Relaxed point defects in MoNiP2 (P63/mmc)

Each is one defect in a periodic cell, named by the atoms that it adds and removes. Nearby atoms may have rearranged, and its site needn't be the most stable one. Unless it was free, the lattice is the bulk crystal's, which may come from another functional.

One interstitial He atom (HeMo6Ni6P12), relaxed in r2SCAN with the lattice free:
25
Lattice="-5.0479 -2.9144 0 5.0479 -2.9144 0 0 0 11.1517" pbc="T T T"
Ni -1.682 -2.914 0.051
Ni 1.682 -2.914 0.051
Ni 0 0 0.051
P 0 -3.886 1.296
P -1.683 -0.971 1.29
P 1.683 -0.971 1.29
Mo -1.688 -2.911 2.813
Mo 1.688 -2.911 2.813
Mo 0 -0.006 2.813
P 0 -3.886 4.31
P -1.683 -0.971 4.344
P 1.683 -0.971 4.344
Ni -1.731 -2.887 5.585
Ni 1.731 -2.887 5.585
Ni 0 -0.055 5.585
He 0 -3.886 6.623
P -3.274 -1.996 6.922
P 3.274 -1.996 6.922
P 0 -1.838 6.922
Mo 0 -5.813 8.449
Mo -1.669 -2.923 8.449
Mo 1.669 -2.923 8.449
P -3.359 -1.947 9.967
P 0 -1.935 9.967
P 3.359 -1.947 9.967

One interstitial F atom (FMo18Ni18P36), relaxed in r2SCAN with the lattice free:
73
Lattice="5.0318 8.7154 0 5.0318 -8.7154 0 0 0 -11.0972" pbc="T T T"
Ni 0.02 0.009 -11.093
Ni 3.338 0.009 -11.093
Ni 1.679 2.883 -11.093
P 4.963 -6.739 -9.886
P 6.711 -3.836 -9.91
P 1.679 -1.051 -9.886
P 5.067 -0.989 -9.91
P 8.355 -0.989 -9.91
P 3.426 1.976 -9.886
P 3.368 -3.868 -9.846
P 6.711 1.922 -9.846
P 5.022 4.847 -9.846
Mo 6.711 -5.629 -8.327
Mo 5.078 -2.881 -8.327
Mo 8.343 -2.881 -8.327
Mo 3.514 -0.092 -8.327
Mo 6.711 -0.053 -8.327
Mo 9.907 -0.092 -8.327
F 1.679 0.967 -8.327
Mo 5.051 2.914 -8.327
Mo 8.37 2.914 -8.327
Mo 6.711 5.789 -8.327
P 4.963 -6.739 -6.768
P 3.368 -3.868 -6.808
P 1.679 -1.051 -6.768
P 6.711 1.922 -6.808
P 3.426 1.976 -6.768
P 5.022 4.847 -6.808
P 6.711 -3.836 -6.744
P 5.067 -0.989 -6.744
P 8.355 -0.989 -6.744
Ni 0.02 0.009 -5.562
Ni 3.338 0.009 -5.562
Ni 1.679 2.883 -5.562
Ni 5.027 -2.91 -5.54
Ni 6.711 0.006 -5.54
Ni 5.053 2.916 -5.548
Ni 8.368 2.916 -5.548
Ni 3.362 5.805 -5.54
Ni 6.711 5.786 -5.548
P 5.03 -4.85 -4.31
P 3.348 -1.937 -4.31
P 6.711 -1.938 -4.279
P 1.679 0.967 -4.294
P 5.029 0.974 -4.31
P 8.393 0.974 -4.31
P 3.36 3.865 -4.31
P 6.711 3.872 -4.308
P 5.042 6.778 -4.31
Mo 5.019 -2.915 -2.779
Mo 0 -0.002 -2.779
Mo 3.357 -0.002 -2.779
Mo 6.711 0.016 -2.779
Mo 1.679 2.905 -2.779
Mo 5.041 2.908 -2.779
Mo 8.381 2.908 -2.779
Mo 3.371 5.8 -2.779
Mo 6.711 5.801 -2.779
P 6.711 -1.938 -1.278
P 1.679 0.967 -1.263
P 5.03 -4.85 -1.247
P 3.348 -1.937 -1.247
P 5.029 0.974 -1.247
P 8.393 0.974 -1.247
P 3.36 3.865 -1.247
P 6.711 3.872 -1.25
P 5.042 6.778 -1.247
Ni 5.027 -2.91 -0.017
Ni 6.711 0.006 -0.017
Ni 5.053 2.916 -0.009
Ni 8.368 2.916 -0.009
Ni 3.362 5.805 -0.017
Ni 6.711 5.786 -0.009

One interstitial C atom (CMo18Ni18P36), relaxed in r2SCAN with the lattice free:
73
Lattice="5.0332 8.7178 0 5.0332 -8.7178 0 0 0 -11.1003" pbc="T T T"
P 5.035 -6.782 -10.074
P 3.335 -3.858 -9.879
P 6.735 -3.858 -9.879
P 1.684 -0.998 -9.879
P 8.386 -0.998 -9.879
P 3.384 1.946 -9.879
P 6.686 1.946 -9.879
P 5.035 4.842 -9.854
P 5.035 -0.97 -9.748
C 5.035 -6.782 -8.329
Mo 5.035 -3.002 -8.331
Mo 1.687 -2.903 -8.33
Mo 8.383 -2.903 -8.33
Mo 3.275 0.046 -8.331
Mo 6.794 0.046 -8.331
Mo 5.035 2.896 -8.33
Mo 1.837 2.996 -8.331
Mo 8.232 2.996 -8.331
Mo 5.035 8.534 -8.331
P 5.035 -0.97 -6.913
P 3.335 -3.858 -6.782
P 6.735 -3.858 -6.782
P 1.684 -0.998 -6.782
P 8.386 -0.998 -6.782
P 3.384 1.946 -6.782
P 6.686 1.946 -6.782
P 5.035 4.842 -6.807
P 5.035 -6.782 -6.584
Ni 5.035 -2.879 -5.557
Ni 3.382 -0.015 -5.557
Ni 6.688 -0.015 -5.557
Ni 1.699 2.916 -5.556
Ni 8.371 2.916 -5.556
Ni 5.035 8.694 -5.556
Ni 5.035 2.91 -5.541
Ni 3.362 5.808 -5.541
Ni 6.708 5.808 -5.541
P 5.035 -4.828 -4.303
P 3.354 -1.94 -4.305
P 6.716 -1.94 -4.305
P 1.694 0.959 -4.303
P 5.035 0.971 -4.305
P 8.376 0.959 -4.303
P 3.362 3.876 -4.307
P 6.707 3.876 -4.307
P 5.035 6.773 -4.307
Mo 3.356 -5.813 -2.78
Mo 5.035 -2.899 -2.78
Mo 0.002 -0.002 -2.78
Mo 3.364 -0.005 -2.78
Mo 6.705 -0.005 -2.78
Mo 1.68 2.905 -2.78
Mo 5.035 2.915 -2.78
Mo 3.366 5.805 -2.78
Mo 6.703 5.805 -2.78
P 5.035 -4.828 -1.258
P 3.354 -1.94 -1.255
P 6.716 -1.94 -1.255
P 1.694 0.959 -1.258
P 5.035 0.971 -1.255
P 8.376 0.959 -1.258
P 3.362 3.876 -1.253
P 6.708 3.876 -1.253
P 5.035 6.774 -1.253
Ni 5.035 -2.879 -0.005
Ni 3.382 -0.015 -0.005
Ni 6.688 -0.015 -0.005
Ni 1.698 2.915 -0.005
Ni 5.035 2.91 -0.019
Ni 8.372 2.915 -0.005
Ni 3.362 5.808 -0.019
Ni 6.708 5.808 -0.019
Ni 5.035 8.695 -0.005

One interstitial O atom (Mo18Ni18OP36), relaxed in r2SCAN with the lattice free:
73
Lattice="5.0216 8.6977 0 5.0216 -8.6977 0 0 0 -11.1114" pbc="T T T"
Ni 5.023 -8.659 -11.105
Ni 3.384 -5.82 -11.105
Ni 6.663 -5.82 -11.105
Ni 1.683 -2.896 -11.096
Ni 5.023 -2.863 -11.097
Ni 8.363 -2.896 -11.096
Ni 3.382 -0.02 -11.097
Ni 6.665 -0.02 -11.097
Ni 5.023 2.889 -11.096
P 3.355 -3.866 -9.86
P 6.691 -3.866 -9.86
P 1.679 -0.963 -9.86
P 8.367 -0.963 -9.86
P 3.347 1.926 -9.86
P 6.699 1.926 -9.86
P 5.023 -6.766 -9.822
P 5.023 -0.968 -9.838
P 5.023 4.831 -9.839
Mo 1.683 -2.896 -8.323
Mo 5.023 -2.897 -8.323
Mo 8.363 -2.896 -8.323
Mo 3.352 -0.003 -8.323
Mo 6.694 -0.003 -8.323
Mo 1.684 2.903 -8.323
Mo 5.023 2.889 -8.323
Mo 8.363 2.903 -8.323
Mo 5.023 8.687 -8.323
P 5.023 -6.766 -6.825
P 3.355 -3.866 -6.787
P 6.691 -3.866 -6.787
P 1.679 -0.963 -6.787
P 5.023 -0.968 -6.809
P 8.367 -0.963 -6.787
P 3.347 1.926 -6.787
P 6.699 1.926 -6.787
P 5.023 4.831 -6.808
Ni 1.683 -2.896 -5.551
Ni 8.363 -2.896 -5.551
Ni 5.023 2.889 -5.551
Ni 5.023 -8.659 -5.541
Ni 3.384 -5.82 -5.541
Ni 6.663 -5.82 -5.541
Ni 5.023 -2.863 -5.55
Ni 3.382 -0.02 -5.55
Ni 6.665 -0.02 -5.55
P 5.023 -4.752 -4.352
P 1.746 0.925 -4.352
P 8.3 0.925 -4.352
P 3.337 -1.941 -4.276
P 6.71 -1.941 -4.276
P 5.023 0.98 -4.276
P 3.366 3.874 -4.346
P 6.681 3.874 -4.346
P 5.023 6.745 -4.346
O 5.023 -6.766 -2.768
Mo 5.023 -2.904 -2.768
Mo 3.346 0.001 -2.768
Mo 6.7 0.001 -2.768
Mo 1.776 2.956 -2.768
Mo 5.023 2.952 -2.768
Mo 8.27 2.956 -2.768
Mo 3.396 5.771 -2.768
Mo 6.651 5.771 -2.768
Mo 5.023 8.58 -2.768
P 3.337 -1.941 -1.259
P 6.71 -1.941 -1.259
P 5.023 0.98 -1.259
P 5.023 -4.752 -1.184
P 1.746 0.925 -1.184
P 8.3 0.925 -1.184
P 3.366 3.874 -1.19
P 6.681 3.874 -1.19
P 5.023 6.745 -1.19

One interstitial B atom (BMo18Ni18P36), relaxed in r2SCAN with the lattice free:
73
Lattice="5.109 8.7007 0 4.9805 -8.6265 0 0 0 -11.1102" pbc="T T T"
Ni 6.663 -5.74 -11.109
Ni 8.394 -2.796 -11.095
Ni 5.098 2.913 -11.095
P 3.35 -3.83 -9.883
P 6.705 -3.792 -9.889
P 1.681 -0.938 -9.883
P 5.023 -0.936 -9.887
P 8.399 -0.885 -9.869
P 3.39 1.949 -9.889
P 6.755 1.962 -9.869
P 5.02 -6.689 -9.846
P 5.096 4.857 -9.843
Mo 3.322 -5.748 -8.346
Mo 1.684 -2.864 -8.346
Mo 5.029 -2.849 -8.346
Mo 8.371 -2.82 -8.346
Mo 0.005 -0.003 -8.346
Mo 3.369 0.025 -8.346
Mo 6.705 0.035 -8.346
Mo 1.728 2.912 -8.346
Mo 5.065 2.905 -8.346
P 5.02 -6.689 -6.846
P 3.35 -3.83 -6.808
P 6.705 -3.792 -6.803
P 1.681 -0.938 -6.808
P 5.023 -0.936 -6.805
P 8.399 -0.885 -6.823
P 3.39 1.949 -6.803
P 6.755 1.962 -6.823
P 5.096 4.857 -6.849
Ni 4.986 -8.584 -5.573
Ni 3.362 -5.771 -5.573
Ni 6.663 -5.74 -5.583
Ni 5.008 -2.865 -5.562
Ni 8.394 -2.796 -5.597
Ni 3.345 0.016 -5.562
Ni 6.672 0.016 -5.577
Ni 5.098 2.913 -5.597
Ni 6.768 5.822 -5.577
P 8.321 0.968 -4.397
P 3.491 3.93 -4.435
P 6.738 3.894 -4.363
P 5.083 6.761 -4.363
P 3.329 -1.914 -4.295
P 6.696 -1.91 -4.308
P 5.016 1 -4.308
P 5.026 -4.848 -4.232
P 1.636 1.023 -4.232
B 5.231 -6.567 -2.791
Mo 5.02 -2.89 -2.791
Mo 3.329 0.038 -2.791
Mo 6.698 0.031 -2.791
Mo 9.953 -0.002 -2.791
Mo 8.297 2.867 -2.791
Mo 5.078 2.966 -2.791
Mo 2.018 3.08 -2.791
Mo 3.449 5.787 -2.791
Mo 6.731 5.801 -2.791
P 5.026 -4.848 -1.349
P 3.329 -1.914 -1.287
P 6.696 -1.91 -1.274
P 1.636 1.023 -1.349
P 5.016 1 -1.274
P 8.321 0.968 -1.185
P 6.738 3.894 -1.219
P 5.083 6.761 -1.219
P 3.491 3.93 -1.146
Ni 4.986 -8.584 -0.009
Ni 3.362 -5.771 -0.009
Ni 5.008 -2.865 -0.019
Ni 3.345 0.016 -0.019
Ni 6.672 0.016 -0.004
Ni 6.768 5.822 -0.005

One interstitial H atom (HMo18Ni18P36), relaxed in r2SCAN with the lattice free:
73
Lattice="5.0051 8.669 0 5.0051 -8.669 0 0 0 -11.1285" pbc="T T T"
Ni 1.674 -2.893 -11.127
Ni 5.009 -2.878 -11.12
Ni 3.355 -0.013 -11.12
Ni 6.663 -0.013 -11.12
Ni 5.009 2.883 -11.127
Ni 3.338 5.776 -11.127
P 5.009 -6.747 -9.864
P 3.339 -3.856 -9.876
P 6.678 -3.856 -9.876
P 1.672 -0.97 -9.876
P 5.009 -0.968 -9.862
P 8.345 -0.97 -9.876
P 3.342 1.923 -9.876
P 6.675 1.923 -9.876
P 5.009 4.812 -9.882
Mo 5.009 -2.899 -8.344
Mo 3.336 -0.002 -8.344
Mo 6.681 -0.002 -8.344
Mo 1.677 2.888 -8.344
Mo 5.009 2.889 -8.344
Mo 8.34 2.888 -8.344
Mo 3.344 5.773 -8.344
Mo 6.673 5.773 -8.344
Mo 5.009 8.659 -8.344
P 5.009 -6.747 -6.823
P 3.339 -3.856 -6.811
P 6.678 -3.856 -6.811
P 1.672 -0.97 -6.811
P 5.009 -0.968 -6.825
P 8.345 -0.97 -6.811
P 3.342 1.923 -6.811
P 6.675 1.923 -6.811
P 5.009 4.812 -6.806
Ni 3.346 -5.787 -5.558
Ni 1.674 -2.893 -5.56
Ni 5.009 -2.878 -5.567
Ni 0.003 0.002 -5.558
Ni 3.355 -0.013 -5.567
Ni 6.663 -0.013 -5.567
Ni 1.666 2.882 -5.558
Ni 5.009 2.883 -5.56
Ni 3.338 5.776 -5.56
P 5.009 -4.789 -4.351
P 1.7 0.943 -4.351
P 8.317 0.943 -4.351
P 3.339 -1.931 -4.307
P 6.678 -1.931 -4.307
P 5.009 0.96 -4.307
P 3.339 3.848 -4.312
P 6.678 3.848 -4.312
P 5.009 6.74 -4.312
Mo 5.009 -8.659 -2.779
H 5.009 -6.747 -2.779
Mo 3.353 -5.791 -2.779
Mo 6.664 -5.791 -2.779
Mo 1.672 -2.894 -2.779
Mo 5.009 -2.898 -2.779
Mo 3.337 -0.003 -2.779
Mo 6.68 -0.003 -2.779
Mo 5.009 2.885 -2.779
Mo 3.34 5.775 -2.779
P 3.339 -1.931 -1.252
P 6.678 -1.931 -1.252
P 5.009 0.96 -1.252
P 5.009 -4.789 -1.208
P 1.7 0.943 -1.208
P 8.317 0.943 -1.208
P 3.339 3.848 -1.247
P 6.678 3.848 -1.247
P 5.009 6.74 -1.247
Ni 3.346 -5.787 -0.001
Ni 0.003 0.002 -0.001
Ni 1.666 2.882 -0.001

One interstitial Al atom (AlMo18Ni18P36), relaxed in r2SCAN with the lattice free:
73
Lattice="10.0719 0.0036 0.0059 5.0328 -8.7243 0.0059 -0.0066 0.0038 -11.183" pbc="T T T"
Ni 11.704 -8.709 -11.152
Ni 6.704 -5.805 -11.156
Ni 10.05 -5.8 -11.161
Ni 13.397 -5.777 -11.152
Ni 8.382 -2.899 -11.156
Ni 8.585 -8.607 -11.109
Al 14.903 -8.601 -11.089
Ni 11.749 -3.127 -11.109
Ni 5.002 -2.885 -11.139
P 8.379 -6.755 -9.867
P 11.72 -6.764 -9.879
P 3.352 -3.874 -9.859
P 6.696 -3.863 -9.907
P 10.042 -3.874 -9.867
P 5.033 -0.961 -9.859
P 5.029 -6.668 -9.817
P 1.702 -0.98 -9.816
P 8.292 -1.017 -9.817
Mo 8.39 -8.702 -8.334
Mo 11.707 -8.705 -8.331
Mo 15.079 -8.703 -8.32
Mo 6.719 -5.766 -8.333
Mo 10.04 -5.794 -8.346
Mo 13.395 -5.781 -8.331
Mo 5.031 -2.902 -8.338
Mo 8.356 -2.931 -8.333
Mo 11.734 -2.911 -8.334
P 5.019 -6.768 -6.818
P 8.374 -6.771 -6.807
P 11.722 -6.765 -6.83
P 3.339 -3.856 -6.808
P 6.689 -3.859 -6.787
P 10.053 -3.862 -6.807
P 1.66 -0.955 -6.836
P 5.011 -0.96 -6.808
P 8.373 -0.959 -6.818
Ni 5.031 -8.72 -5.573
Ni 8.354 -8.719 -5.559
Ni 11.726 -8.702 -5.572
Ni 6.689 -5.813 -5.568
Ni 10.057 -5.804 -5.577
Ni 13.402 -5.8 -5.572
Ni 1.658 -2.874 -5.565
Ni 5 -2.884 -5.561
Ni 8.381 -2.882 -5.568
P 8.377 -4.834 -4.353
P 6.689 -7.734 -4.294
P 10.055 -7.731 -4.346
P 13.395 -7.731 -4.348
P 5.009 -4.827 -4.349
P 11.725 -4.838 -4.346
P 3.337 -1.924 -4.283
P 6.687 -1.921 -4.349
P 10.045 -1.922 -4.294
Mo 8.433 -8.678 -2.788
Mo 11.711 -8.715 -2.806
Mo 15.024 -8.671 -2.821
Mo 10.052 -5.801 -2.801
Mo 13.406 -5.78 -2.806
Mo 6.697 -5.731 -2.807
Mo 11.734 -2.96 -2.788
Mo 5.05 -2.913 -2.795
Mo 8.314 -2.93 -2.807
P 10.086 -7.721 -1.272
P 13.317 -7.686 -1.315
P 6.763 -7.599 -1.33
P 11.732 -4.87 -1.272
P 9.965 -2.053 -1.33
P 3.435 -1.98 -1.27
P 5.01 -4.827 -1.239
P 8.381 -4.836 -1.238
P 6.688 -1.921 -1.239
Ni 1.609 -0.926 -0.836

One interstitial N atom (Mo18NNi18P36), relaxed in r2SCAN with the lattice free:
73
Lattice="5.008 8.674 0 5.008 -8.674 0 0 0 -11.2159" pbc="T T T"
Ni 1.678 -2.888 -11.2
Ni 5.01 -2.903 -11.209
Ni 8.341 -2.888 -11.2
Ni 3.331 0.004 -11.209
Ni 6.688 0.004 -11.209
Ni 5.01 2.882 -11.2
P 5.01 -6.748 -10.718
P 3.341 -3.866 -9.92
P 6.678 -3.866 -9.92
P 1.663 -0.96 -9.92
P 5.01 -0.965 -9.924
P 8.356 -0.96 -9.92
P 3.332 1.931 -9.92
P 6.687 1.931 -9.92
P 5.01 4.818 -9.933
N 5.01 -6.748 -9.092
Mo 5.01 -2.916 -8.397
Mo 3.32 0.01 -8.397
Mo 6.699 0.01 -8.397
Mo 5.01 2.892 -8.388
Mo 3.342 5.781 -8.388
Mo 6.677 5.781 -8.388
Mo 1.674 2.892 -8.33
Mo 8.345 2.892 -8.33
Mo 5.01 8.669 -8.33
P 3.331 -3.853 -6.852
P 6.688 -3.853 -6.852
P 1.669 -0.974 -6.852
P 5.01 -0.965 -6.883
P 8.35 -0.974 -6.852
P 3.348 1.933 -6.852
P 6.671 1.933 -6.852
P 5.01 4.818 -6.858
P 5.01 -6.748 -6.661
Ni 1.671 -2.892 -5.59
Ni 5.01 -2.887 -5.597
Ni 3.345 -0.004 -5.597
Ni 6.674 -0.004 -5.597
Ni 1.703 2.908 -5.556
Ni 5.01 2.89 -5.59
Ni 8.317 2.908 -5.556
Ni 3.34 5.782 -5.59
Ni 5.01 8.636 -5.556
P 5.01 -4.814 -4.323
P 3.343 -1.927 -4.347
P 6.676 -1.927 -4.347
P 1.676 0.96 -4.323
P 5.01 0.96 -4.347
P 8.343 0.96 -4.323
P 3.35 3.86 -4.338
P 6.669 3.86 -4.338
P 5.01 6.734 -4.338
Mo 1.679 -2.888 -2.803
Mo 5.01 -2.866 -2.802
Mo 8.34 -2.888 -2.803
Mo 3.363 -0.015 -2.802
Mo 6.656 -0.015 -2.802
Mo 1.693 2.903 -2.803
Mo 5.01 2.881 -2.803
Mo 8.326 2.903 -2.803
Mo 5.01 8.648 -2.803
P 5.01 -4.782 -1.294
P 1.703 0.944 -1.294
P 8.316 0.944 -1.294
P 3.379 3.877 -1.284
P 6.64 3.877 -1.284
P 5.01 6.7 -1.284
P 3.339 -1.93 -1.245
P 6.68 -1.93 -1.245
P 5.01 0.964 -1.245
Ni 1.788 2.958 -0.06
Ni 8.231 2.958 -0.06
Ni 5.01 8.538 -0.06
